Relaxed surfaces of AgYO2 (R-3m)

Miller indices refer to the conventional cell with roughly a = 3.5 Å, c = 18.3 Å. A slab's termination, or an adsorbate's site, needn't be the most stable one. Unless it was free, the lattice is the bulk crystal's, which may come from another functional.

A (01-12) slab (5 Ag, 10 O and 5 Y atoms), relaxed in r2SCAN:
20
Lattice="3.5037 0 0 0 6.5264 0 0 0 28.116" pbc="T T F"
O 0 2.689 7.807
Y 1.752 1.555 8.39
Ag 0 4.627 8.437
O 0 0.106 8.893
O 1.752 1.714 10.57
Y 0 0.368 11.152
Ag 1.752 3.675 11.198
O 1.752 5.631 11.824
O 0 0.804 13.4
Ag 0 2.764 14.058
Y 1.752 6.028 14.058
O 0 4.725 14.716
O 1.752 6.425 16.292
Ag 1.752 1.853 16.918
Y 0 5.16 16.964
O 1.752 3.815 17.546
O 0 5.423 19.223
Ag 0 0.902 19.679
Y 1.752 3.974 19.726
O 0 2.84 20.309
